Relaxed structures: P-6m2 NbN(10-11) on Fm-3m Li2Te(111)

6 cells of NbN(10-11) on 4 of Li2Te(111), with [10-1-2] along [1-21]; the film is strained by +3.7% and +3.3% in the plane and −1.7% along its normal. The learned potential PET-MAD placed the film on the substrate, for up to three pairs of terminations. DFT then relaxed up to 6 Å on each side of the interface, with the rest of the substrate held and the rest of the film rigid, and the same atoms of each slab alone.

The interface (40 Li, 42 N, 42 Nb and 20 Te atoms), relaxed in r2SCAN+rVV10:
144
Lattice="0 7.9413 0 -9.1698 0 0 0 0 43.2" pbc="T T F"
Li -6.871 1.327 6.777
Li -2.286 1.327 6.777
Li -9.163 5.297 6.777
Li -4.578 5.297 6.777
Te -9.165 2.649 7.445
Te -4.58 2.649 7.445
Te -6.872 6.619 7.445
Te -2.288 6.619 7.445
Li -9.162 0.005 8.41
Li -4.577 0.005 8.41
Li -6.87 3.975 8.41
Li -2.285 3.975 8.41
Li -4.586 2.646 10.256
Li -0.001 2.646 10.256
Li -6.878 6.617 10.256
Li -2.293 6.617 10.256
Te -4.585 0 11.194
Te 0 0 11.194
Te -6.877 3.971 11.194
Te -2.292 3.971 11.194
Li -6.877 1.324 12.13
Li -2.292 1.324 12.13
Li -4.585 5.294 12.13
Li 0 5.294 12.13
Li -4.585 0 14.001
Li 0 0 14.001
Li -6.877 3.971 14.001
Li -2.292 3.971 14.001
Te -6.877 1.324 14.937
Te -2.292 1.324 14.937
Te -4.585 5.294 14.937
Te 0 5.294 14.937
Li -4.585 2.647 15.873
Li 0 2.647 15.873
Li -6.877 6.618 15.873
Li -2.292 6.618 15.873
Li -6.877 1.324 17.745
Li -2.292 1.324 17.745
Li -4.585 5.294 17.745
Li 0 5.294 17.745
Te -4.565 2.625 18.647
Te -0.033 2.624 18.651
Te -6.885 6.642 18.708
Te -2.301 6.596 18.655
Li -6.89 3.962 19.441
Li -2.299 3.946 19.56
Li -4.585 7.921 19.57
Li -0.024 7.924 19.573
Li -4.604 2.663 21.418
Li -2.337 6.544 21.382
Li -0.027 2.667 21.459
Li -6.924 6.701 21.649
Te -6.9 3.919 22.088
Te -4.43 7.929 22.423
Te -0.251 7.926 22.406
Te -2.346 4.024 22.485
Li -2.336 1.575 23.264
Li -9.067 5.318 23.275
Li -4.768 5.337 23.265
Li -6.873 1.396 23.438
Nb -6.988 3.644 25.036
Nb -2.377 7.427 25.01
Nb -3.973 3.51 25.068
Nb -0.792 3.522 25.072
Nb -8.375 7.531 25.069
Nb -5.542 7.516 25.074
N -2.38 1.707 25.268
N -5.487 1.843 25.326
N -8.448 1.852 25.337
N -3.942 5.739 25.311
N -0.825 5.749 25.317
N -6.973 5.854 25.401
Nb -3.903 1.31 26.822
Nb -0.865 1.311 26.821
Nb -2.386 5.293 26.832
Nb -6.967 1.363 26.858
Nb -8.511 5.315 26.867
Nb -5.428 5.308 26.864
N -2.388 7.556 27.124
N -6.971 3.598 27.188
N -3.907 3.584 27.166
N -0.863 3.584 27.168
N -8.502 7.572 27.19
N -5.436 7.57 27.191
Nb -8.499 3.082 28.74
Nb -5.442 3.081 28.739
Nb -2.385 3.069 28.727
Nb -6.97 7.06 28.747
Nb -3.913 7.051 28.735
Nb -0.859 7.053 28.735
N -3.908 1.381 29.04
N -0.863 1.381 29.04
N -2.386 5.353 29.044
N -6.97 1.388 29.055
N -8.503 5.36 29.059
N -5.438 5.359 29.058
Nb -8.499 0.862 30.603
Nb -5.442 0.862 30.603
Nb -2.386 0.862 30.603
Nb -6.971 4.832 30.603
Nb -3.914 4.832 30.603
Nb -0.858 4.832 30.603
N -8.499 3.139 30.923
N -5.442 3.139 30.923
N -2.386 3.139 30.923
N -6.971 7.11 30.923
N -3.914 7.11 30.923
N -0.858 7.11 30.923
Nb -6.971 2.615 32.48
Nb -3.914 2.615 32.48
Nb -0.858 2.615 32.48
Nb -8.499 6.585 32.48
Nb -5.442 6.585 32.48
Nb -2.386 6.585 32.48
N -8.5 0.935 32.789
N -5.444 0.935 32.789
N -2.387 0.935 32.789
N -6.972 4.905 32.789
N -3.915 4.905 32.789
N -0.859 4.905 32.789
Nb -6.97 0.421 34.377
Nb -3.913 0.421 34.377
Nb -0.857 0.421 34.377
Nb -8.498 4.392 34.377
Nb -5.442 4.392 34.377
Nb -2.385 4.392 34.377
N -6.971 2.685 34.676
N -3.914 2.685 34.676
N -0.858 2.685 34.676
N -8.499 6.655 34.676
N -5.442 6.655 34.676
N -2.386 6.655 34.676
Nb -8.494 2.056 36.209
Nb -5.437 2.056 36.209
Nb -2.38 2.056 36.209
Nb -6.965 6.026 36.209
Nb -3.909 6.026 36.209
Nb -0.852 6.026 36.209
N -6.971 0.642 36.473
N -3.914 0.642 36.473
N -0.858 0.642 36.473
N -8.499 4.613 36.473
N -5.442 4.613 36.473
N -2.386 4.613 36.473

The strained slab of P-6m2 NbN(10-11) alone (42 N and 42 Nb atoms), relaxed in r2SCAN+rVV10:
84
Lattice="0 7.9413 0 -9.1698 0 0 0 0 25.6" pbc="T T F"
Nb -6.987 3.546 7.079
Nb -3.931 3.546 7.079
Nb -0.874 3.546 7.079
Nb -8.516 7.516 7.079
Nb -5.459 7.516 7.079
Nb -2.403 7.516 7.079
N -8.516 1.765 7.393
N -5.459 1.765 7.393
N -2.403 1.765 7.393
N -6.988 5.735 7.393
N -3.931 5.735 7.393
N -0.875 5.735 7.393
Nb -6.988 1.306 8.882
Nb -3.931 1.306 8.882
Nb -0.874 1.306 8.882
Nb -8.516 5.276 8.882
Nb -5.459 5.276 8.882
Nb -2.403 5.276 8.882
N -6.988 3.555 9.192
N -3.931 3.555 9.192
N -0.875 3.555 9.192
N -8.516 7.526 9.192
N -5.459 7.526 9.192
N -2.403 7.526 9.192
Nb -8.516 3.056 10.768
Nb -5.459 3.056 10.768
Nb -2.403 3.056 10.768
Nb -6.988 7.027 10.768
Nb -3.931 7.027 10.768
Nb -0.875 7.027 10.768
N -6.988 1.357 11.087
N -3.931 1.357 11.087
N -0.875 1.357 11.087
N -8.516 5.328 11.087
N -5.459 5.328 11.087
N -2.403 5.328 11.087
Nb -8.516 0.835 12.636
Nb -5.46 0.835 12.636
Nb -2.403 0.835 12.636
Nb -6.988 4.805 12.636
Nb -3.931 4.805 12.636
Nb -0.875 4.805 12.636
N -8.516 3.112 12.956
N -5.46 3.112 12.956
N -2.403 3.112 12.956
N -6.988 7.083 12.956
N -3.931 7.083 12.956
N -0.875 7.083 12.956
Nb -6.988 2.588 14.513
Nb -3.931 2.588 14.513
Nb -0.875 2.588 14.513
Nb -8.516 6.558 14.513
Nb -5.46 6.558 14.513
Nb -2.403 6.558 14.513
N -8.517 0.908 14.822
N -5.461 0.908 14.822
N -2.404 0.908 14.822
N -6.989 4.878 14.822
N -3.932 4.878 14.822
N -0.876 4.878 14.822
Nb -6.987 0.394 16.41
Nb -3.93 0.394 16.41
Nb -0.874 0.394 16.41
Nb -8.515 4.365 16.41
Nb -5.459 4.365 16.41
Nb -2.402 4.365 16.41
N -6.988 2.658 16.709
N -3.931 2.658 16.709
N -0.875 2.658 16.709
N -8.516 6.628 16.709
N -5.459 6.628 16.709
N -2.403 6.628 16.709
Nb -8.511 2.029 18.242
Nb -5.454 2.029 18.242
Nb -2.397 2.029 18.242
Nb -6.982 5.999 18.242
Nb -3.926 5.999 18.242
Nb -0.869 5.999 18.242
N -6.988 0.615 18.505
N -3.931 0.615 18.505
N -0.875 0.615 18.505
N -8.516 4.586 18.505
N -5.46 4.586 18.505
N -2.403 4.586 18.505
